Relaxed structures: Cu5FBr4

Hydrostatic pressure was applied to Cu5FBr4. The atoms and the lattice relaxed at each pressure.

Cu5FBr4 (I4/mmm), unstable to distortion according to a learned potential, relaxed in r2SCAN (VASP) (doubtful):
{"group": "I4/mmm", "cell": {"a": 8.725, "c": 4.959}, "sites": [["Br", "8i", 0, 0.2895, 0], ["Cu", "2a", 0, 0, 0], ["Cu", "8j", 0, 0.2605, 0.5], ["F", "2b", 0, 0, 0.5]]}

Cu5FBr4 (I4/mmm), unstable to distortion according to a learned potential, relaxed in WC (SIESTA):
{"group": "I4/mmm", "cell": {"a": 8.461, "c": 5.123}, "sites": [["Br", "8i", 0, 0.2941, 0], ["Cu", "2a", 0, 0, 0], ["Cu", "8j", 0, 0.2621, 0.5], ["F", "2b", 0, 0, 0.5]]}

Cu5FBr4 (I4/mmm), at 3 GPa, relaxed in r2SCAN (VASP) (doubtful):
{"group": "I4/mmm", "cell": {"a": 8.429, "c": 5.023}, "sites": [["Br", "8i", 0, 0.2922, 0], ["Cu", "2a", 0, 0, 0], ["Cu", "8j", 0, 0.2638, 0.5], ["F", "2b", 0, 0, 0.5]]}

Cu5FBr4 (I4/mmm), at 3 GPa, relaxed in PBEsol (Quantum ESPRESSO):
{"group": "I4/mmm", "cell": {"a": 8.259, "c": 5.035}, "sites": [["Br", "8i", 0, 0.2941, 0], ["Cu", "2a", 0, 0, 0], ["Cu", "8j", 0, 0.2657, 0.5], ["F", "2b", 0, 0, 0.5]]}

Cu5FBr4 (I4/mmm), at 3 GPa, relaxed in WC (SIESTA):
{"group": "I4/mmm", "cell": {"a": 8.317, "c": 5.073}, "sites": [["Br", "8i", 0, 0.2948, 0], ["Cu", "2a", 0, 0, 0], ["Cu", "8j", 0, 0.2616, 0.5], ["F", "2b", 0, 0, 0.5]]}

Cu5FBr4 (I4/mmm), at 6 GPa, relaxed in r2SCAN (VASP) (doubtful):
{"group": "I4/mmm", "cell": {"a": 8.293, "c": 4.997}, "sites": [["Br", "8i", 0, 0.2931, 0], ["Cu", "2a", 0, 0, 0], ["Cu", "8j", 0, 0.2632, 0.5], ["F", "2b", 0, 0, 0.5]]}

Cu5FBr4 (I4/mmm), at 6 GPa, relaxed in PBEsol (Quantum ESPRESSO):
{"group": "I4/mmm", "cell": {"a": 8.15, "c": 4.988}, "sites": [["Br", "8i", 0, 0.2946, 0], ["Cu", "2a", 0, 0, 0], ["Cu", "8j", 0, 0.2648, 0.5], ["F", "2b", 0, 0, 0.5]]}

Cu5FBr4 (I4/mmm), at 6 GPa, relaxed in WC (SIESTA):
{"group": "I4/mmm", "cell": {"a": 8.205, "c": 5.027}, "sites": [["Br", "8i", 0, 0.2952, 0], ["Cu", "2a", 0, 0, 0], ["Cu", "8j", 0, 0.2613, 0.5], ["F", "2b", 0, 0, 0.5]]}

Cu5FBr4 (I4/mmm), at 9 GPa, relaxed in r2SCAN (VASP) (doubtful):
{"group": "I4/mmm", "cell": {"a": 8.188, "c": 4.964}, "sites": [["Br", "8i", 0, 0.2936, 0], ["Cu", "2a", 0, 0, 0], ["Cu", "8j", 0, 0.263, 0.5], ["F", "2b", 0, 0, 0.5]]}

Cu5FBr4 (I4/mmm), at 9 GPa, relaxed in PBEsol (Quantum ESPRESSO):
{"group": "I4/mmm", "cell": {"a": 8.061, "c": 4.948}, "sites": [["Br", "8i", 0, 0.2949, 0], ["Cu", "2a", 0, 0, 0], ["Cu", "8j", 0, 0.2643, 0.5], ["F", "2b", 0, 0, 0.5]]}

Cu5FBr4 (I4/mmm), at 9 GPa, relaxed in WC (SIESTA):
{"group": "I4/mmm", "cell": {"a": 8.112, "c": 4.985}, "sites": [["Br", "8i", 0, 0.2955, 0], ["Cu", "2a", 0, 0, 0], ["Cu", "8j", 0, 0.2612, 0.5], ["F", "2b", 0, 0, 0.5]]}
